Relaxed structures: Fm-3m KCl(110) on I-42d AgGaTe2(110)

2 cells of KCl(110) on 1 of AgGaTe2(110), with [1-12] along [1-11]; the film is strained by +1.3% and −3.3% in the plane and −0.1% along its normal. The learned potential PET-MAD placed the film on the substrate, for up to three pairs of terminations. DFT then relaxed up to 6 Å on each side of the interface, with the rest of the substrate held and the rest of the film rigid, and the same atoms of each slab alone.

The interface (10 Ag, 18 Cl, 10 Ga, 18 K and 20 Te atoms), relaxed in r2SCAN+rVV10:
76
Lattice="7.5084 0 0 -2.1894 7.1821 0 0 0 53.76" pbc="T T F"
Te -1.161 6.201 6.535
Te 3.776 2.854 7.145
Ga 6.065 3.987 7.682
Ag 3.167 0.155 7.758
Ag -1.96 6.928 9.089
Te 0.125 2.63 9.256
Ga 2.579 3.597 9.348
Te 2.801 6.217 9.456
Te 3.825 2.63 11.48
Ga 3.754 0 11.559
Ag -1.095 3.591 11.559
Te -0.93 6.348 11.638
Te 2.824 6.348 13.714
Ga 0 0 13.793
Ag 2.659 3.591 13.793
Te 0.07 2.63 13.872
Te -1.024 6.221 15.948
Ag 3.754 0 16.028
Ga -1.095 3.591 16.028
Te 3.919 2.757 16.107
Te 0.165 2.757 18.183
Ag 0 0 18.262
Ga 2.659 3.591 18.262
Te 2.73 6.221 18.341
Te 3.825 2.63 20.417
Ga 3.754 0 20.496
Ag -1.095 3.591 20.496
Te -0.93 6.348 20.575
Te 2.856 6.314 22.606
Ga 0.011 0.005 22.724
Te 0.064 2.638 22.827
Ag 2.693 3.535 22.792
Te -0.969 6.238 24.85
Ag 1.663 7.124 24.914
Ga -1.089 3.619 24.968
Te 3.947 2.732 25.133
Ag 7.356 0.048 26.979
Te 0.155 2.838 27.136
Ga 2.599 3.856 27.063
Te 2.589 6.375 27.366
Cl 3.186 3.135 29.338
Cl -1.624 6.877 29.74
K 5.663 1.452 29.751
K 0.676 5.075 29.825
K 4.491 5.066 31.736
K 1.851 1.472 31.798
Cl -0.595 3.255 31.93
Cl 2.088 6.867 31.927
Cl 3.178 3.278 33.997
Cl -1.678 6.853 34.029
K 5.601 1.468 34.081
K 0.745 5.069 34.077
K 1.843 1.476 36.241
Cl -0.582 3.271 36.241
K 4.502 5.067 36.241
Cl 2.078 6.862 36.241
K 5.597 1.476 38.446
Cl 3.172 3.271 38.446
K 0.748 5.067 38.446
Cl -1.677 6.862 38.446
K 1.843 1.476 40.651
Cl -0.582 3.271 40.651
K 4.502 5.067 40.651
Cl 2.078 6.862 40.651
K 5.597 1.476 42.855
Cl 3.172 3.271 42.855
K 0.748 5.067 42.855
Cl -1.677 6.862 42.855
K 1.848 1.478 45.089
Cl -0.579 3.268 45.083
K 4.508 5.069 45.089
Cl 2.081 6.859 45.083
K 5.598 1.47 47.168
Cl 3.18 3.272 47.222
K 0.749 5.061 47.168
Cl -1.669 6.863 47.222

The strained slab of Fm-3m KCl(110) alone (18 Cl and 18 K atoms), relaxed in r2SCAN+rVV10:
36
Lattice="7.5084 0 0 -2.1894 7.1821 0 0 0 30.72" pbc="T T F"
Cl 3.181 3.276 6.582
Cl -1.665 6.868 6.58
K 5.605 1.478 6.663
K 0.752 5.067 6.673
K 1.852 1.483 8.714
K 4.511 5.075 8.705
Cl -0.578 3.274 8.761
Cl 2.085 6.869 8.758
K 5.601 1.482 10.984
Cl 3.177 3.28 10.956
K 0.754 5.074 10.981
Cl -1.671 6.87 10.955
K 1.846 1.484 13.159
Cl -0.579 3.279 13.159
K 4.506 5.075 13.159
Cl 2.081 6.87 13.159
K 5.6 1.484 15.364
Cl 3.176 3.279 15.364
K 0.751 5.075 15.364
Cl -1.673 6.87 15.364
K 1.846 1.484 17.569
Cl -0.579 3.279 17.569
K 4.506 5.075 17.569
Cl 2.081 6.87 17.569
K 5.6 1.484 19.773
Cl 3.176 3.279 19.773
K 0.751 5.075 19.773
Cl -1.673 6.87 19.773
K 1.852 1.486 22.007
Cl -0.576 3.276 22.001
K 4.511 5.077 22.007
Cl 2.084 6.867 22.001
K 5.601 1.479 24.087
Cl 3.183 3.28 24.14
K 0.752 5.07 24.087
Cl -1.666 6.872 24.14
